Relaxed crystal structures

AgRuTaO5 (Imma), relaxed in r2SCAN:
{"group": "Imma", "cell": {"a": 3.911, "b": 7.712, "c": 12.805}, "sites": [["Ag", "4a", 0, 0, 0], ["Ru", "4e", 0, 0.25, 0.3408], ["Ta", "4e", 0, 0.25, 0.6458], ["O", "4e", 0, 0.25, 0.1856], ["O", "4e", 0, 0.25, 0.5], ["O", "4e", 0, 0.25, 0.8169], ["O", "8h", 0, -0.0009, 0.6479]]}

AgRuTaO5 (Pbam), relaxed in r2SCAN:
{"group": "Pbam", "cell": {"a": 8.042, "b": 8.367, "c": 6.184}, "sites": [["Ag", "4g", 0.1347, 0.1403, 0], ["Ru", "4f", 0, 0.5, 0.2401], ["Ta", "4h", 0.3712, 0.3545, 0.5], ["O", "4e", 0, 0, 0.3036], ["O", "4g", 0.1349, 0.4282, 0], ["O", "4h", 0.1476, 0.4157, 0.5], ["O", "8i", 0.3802, 0.2006, 0.2748]]}

AgRuTaO5 (P21/c), relaxed in r2SCAN:
{"group": "P2_1/c", "cell": {"a": 14.34, "b": 4.675, "c": 5.63, "beta": 93.43}, "sites": [["Ru", "4e", 0.0863, 0.007, 0.8508], ["Ta", "4e", 0.2747, -0.019, 0.5732], ["Ag", "4e", 0.4672, 0.2553, 0.3659], ["O", "4e", 0.1407, 0.296, 0.0734], ["O", "4e", 0.0348, 0.7029, 0.634], ["O", "4e", 0.2097, 0.7096, 0.3487], ["O", "4e", 0.3124, 0.2664, 0.8263], ["O", "4e", 0.385, 0.7882, 0.6105]]}

AgRuTaO5 (P21/c), relaxed in r2SCAN:
{"group": "P2_1/c", "cell": {"a": 29.186, "b": 4.76, "c": 5.531, "beta": 97.53}, "sites": [["Ta", "4e", 0.048, -0.0065, 0.8636], ["Ta", "4e", 0.1685, -0.0044, 0.0645], ["Ru", "4e", 0.2605, 0.0048, 0.8093], ["Ru", "4e", 0.3469, -0.0006, 0.5566], ["Ag", "4e", 0.443, 0.7724, 0.206], ["Ag", "4e", 0.4716, 0.2533, 0.464], ["O", "4e", 0.061, 0.3077, 0.0952], ["O", "4e", 0.019, 0.678, 0.6665], ["O", "4e", 0.1082, 0.8439, 0.9655], ["O", "4e", 0.1549, 0.3041, 0.8312], ["O", "4e", 0.1977, 0.6884, 0.2713], ["O", "4e", 0.235, 0.3122, 0.5881], ["O", "4e", 0.2842, 0.6954, 1.0251], ["O", "4e", 0.3207, 0.3011, 0.33], ["O", "4e", 0.3684, 0.7102, 0.798], ["O", "4e", 0.4034, 0.1709, 0.6187]]}

AgRuTaO5 (Pca21), relaxed in r2SCAN:
{"group": "Pca2_1", "cell": {"a": 5.762, "b": 13.107, "c": 5.158}, "sites": [["Ru", "4a", 0.3958, 0.0793, 0.25], ["Ta", "4a", 0.9295, 0.2592, 0.2699], ["Ag", "4a", 0.1294, 0.5112, 0.4143], ["O", "4a", 0.1413, 0.0041, 0.4179], ["O", "4a", 0.1315, 0.16, 0.087], ["O", "4a", 0.6202, 0.1721, 0.0944], ["O", "4a", 0.1296, 0.3543, 0.3812], ["O", "4a", 0.8413, 0.3291, 0.9526]]}

AgRuTaO5 (P2/m), relaxed in r2SCAN:
{"group": "P2/m", "cell": {"a": 6.582, "b": 3.11, "c": 10.284, "beta": 100.45}, "sites": [["Ag", "2m", 0.2353, 0, 0.0319], ["Ru", "2n", 0.2026, 0.5, 0.3419], ["Ta", "2m", 0.3004, 0, 0.6758], ["O", "2m", 0.1678, 0, 0.2226], ["O", "2m", 0.2413, 0, 0.4645], ["O", "2m", 0.3399, 0, 0.8535], ["O", "2n", 0.1009, 0.5, 0.6535], ["O", "2n", 0.4908, 0.5, 0.6596]]}

AgRuTaO5 (Pc), relaxed in r2SCAN:
{"group": "Pc", "cell": {"a": 36.423, "b": 4.795, "c": 5.453, "beta": 91.4}, "sites": [["Ta", "2a", 0.0476, 0.7572, 0.06], ["Ta", "2a", 0.9518, 0.7569, 0.9207], ["Ta", "2a", 0.1241, 0.7432, 0.7342], ["Ta", "2a", 0.8752, 0.7415, 0.244], ["Ta", "2a", 0.2199, 0.7448, 0.8718], ["Ru", "2a", 0.7802, 0.7611, 0.1462], ["Ru", "2a", 0.2932, 0.7543, 0.5626], ["Ru", "2a", 0.7113, 0.7459, 0.4583], ["Ru", "2a", 0.3621, 0.7525, 0.2558], ["Ru", "2a", 0.6415, 0.7542, 0.7649], ["Ag", "2a", 0.4311, 0.6246, 0.7302], ["Ag", "2a", 0.5724, 0.6231, 0.2885], ["Ag", "2a", 0.4668, -0.1082, 0.1292], ["Ag", "2a", 0.5366, -0.1078, 0.8893], ["Ag", "2a", 0.5018, 0.4038, 0.0093], ["O", "2a", 0, 0.9035, -0.0089], ["O", "2a", 0.0378, 0.4391, 0.8417], ["O", "2a", 0.9624, 0.4401, 0.1416], ["O", "2a", 0.0709, 0.0744, 0.2404], ["O", "2a", 0.929, 0.0728, 0.7413], ["O", "2a", 0.1015, 0.4258, 0.5557], ["O", "2a", 0.8987, 0.4261, 0.427], ["O", "2a", 0.1347, 0.0604, 0.9547], ["O", "2a", 0.865, 0.0576, 0.025], ["O", "2a", 0.1723, 0.5963, 0.8048], ["O", "2a", 0.8275, 0.5969, 0.1842], ["O", "2a", 0.2097, 0.0589, 0.6533], ["O", "2a", 0.7929, 0.0481, 0.3702], ["O", "2a", 0.2434, 0.4349, 0.0602], ["O", "2a", 0.76, 0.4421, 0.9481], ["O", "2a", 0.2734, 0.0654, 0.3604], ["O", "2a", 0.7298, 0.0668, 0.6563], ["O", "2a", 0.312, 0.4409, 0.7608], ["O", "2a", 0.692, 0.4384, 0.2577], ["O", "2a", 0.3416, 0.056, 1.0491], ["O", "2a", 0.6625, 0.0591, -0.0284], ["O", "2a", 0.3789, 0.4551, 0.4791], ["O", "2a", 0.625, 0.4554, 0.5425], ["O", "2a", 0.4075, 0.9154, 0.2918], ["O", "2a", 0.5965, 0.9189, 0.7308]]}

AgRuTaO5 (P3), relaxed in r2SCAN:
{"group": "P3", "cell": {"a": 5.125, "c": 13.175}, "sites": [["Ag", "3d", 0.3381, 0.0013, 0], ["Ru", "1b", "1/3", "2/3", 0.2417], ["Ru", "1c", "2/3", "1/3", 0.2407], ["Ta", "1a", 0, 0, 0.4115], ["Ta", "1b", "1/3", "2/3", 0.5709], ["Ru", "1c", "2/3", "1/3", 0.7587], ["Ta", "1a", 0, 0, 0.7481], ["O", "3d", 0.3773, -0.0019, 0.1581], ["O", "3d", 0.6789, 0.0027, 0.3222], ["O", "3d", 0.281, 0.9493, 0.4969], ["O", "3d", 0.6582, -0.0106, 0.6742], ["O", "3d", 0.33, 0.0477, 0.8412]]}

AgRuTaO5 (P21/c), relaxed in r2SCAN:
{"group": "P2_1/c", "cell": {"a": 29.17, "b": 4.835, "c": 5.407, "beta": 90.59}, "sites": [["Ta", "4e", 0.0477, 0.993, 0.8329], ["Ta", "4e", 0.1674, 0.9955, 0.9642], ["Ru", "4e", 0.2585, 0.004, 0.6458], ["Ru", "4e", 0.3439, -0.0015, 0.3295], ["Ag", "4e", 0.4289, 0.9275, 0.7909], ["Ag", "4e", 0.4764, 0.0623, 0.2599], ["O", "4e", 0.0603, 0.3115, 0.0491], ["O", "4e", 0.0192, 0.6746, 0.6572], ["O", "4e", 0.1075, 0.8493, 0.8992], ["O", "4e", 0.1543, 0.3107, 0.7485], ["O", "4e", 0.1959, 0.683, 0.1467], ["O", "4e", 0.2338, 0.318, 0.4485], ["O", "4e", 0.2813, 0.6888, 0.8381], ["O", "4e", 0.3192, 0.3115, 0.1311], ["O", "4e", 0.3645, 0.6968, 0.5446], ["O", "4e", 0.4017, 0.1446, 0.3695]]}

AgRuTaO5 (P21/c), relaxed in r2SCAN:
{"group": "P2_1/c", "cell": {"a": 14.357, "b": 4.859, "c": 5.456, "beta": 100.2}, "sites": [["Ru", "4e", 0.0835, 0.0083, 0.8923], ["Ta", "4e", 0.2727, 0.9893, 0.6632], ["Ag", "4e", 0.452, 0.0758, 0.2314], ["O", "4e", 0.1358, 0.3125, 0.118], ["O", "4e", 0.0382, 0.6986, 0.6689], ["O", "4e", 0.2129, 0.6827, 0.4466], ["O", "4e", 0.3049, 0.3093, 0.8907], ["O", "4e", 0.3918, 0.8508, 0.7764]]}

AgRuTaO5 (Pc), relaxed in r2SCAN:
{"group": "Pc", "cell": {"a": 21.85, "b": 4.823, "c": 5.406, "beta": 94.19}, "sites": [["Ta", "2a", 0.9343, 0.7636, 0.152], ["Ta", "2a", 0.0634, 0.7412, 0.8579], ["Ta", "2a", 0.2237, 0.7447, 0.0252], ["Ru", "2a", 0.3459, 0.7558, 0.7325], ["Ru", "2a", 0.4602, 0.748, 0.4364], ["Ru", "2a", 0.5756, 0.7503, 0.1386], ["Ag", "2a", 0.6887, 0.6793, 0.6216], ["Ag", "2a", 0.7526, 0.8028, 0.1169], ["Ag", "2a", 0.8166, 0.6798, 0.6391], ["O", "2a", 0.8567, 0.8988, 0.0662], ["O", "2a", 0.9146, 0.4349, 0.9385], ["O", "2a", 0.9734, 0.0777, 0.3443], ["O", "2a", 0.0247, 0.4282, 0.6687], ["O", "2a", 0.08, 0.0597, 0.0792], ["O", "2a", 0.1438, 0.5975, 0.9424], ["O", "2a", 0.2066, 0.0604, 0.8061], ["O", "2a", 0.2623, 0.4344, 0.22], ["O", "2a", 0.3132, 0.0688, 0.5331], ["O", "2a", 0.3777, 0.4311, 0.9388], ["O", "2a", 0.4275, 0.0682, 0.2273], ["O", "2a", 0.4914, 0.4344, 0.6348], ["O", "2a", 0.5416, 0.0599, 0.9319], ["O", "2a", 0.6023, 0.4478, 0.3632], ["O", "2a", 0.6522, 0.9015, 0.2057]]}
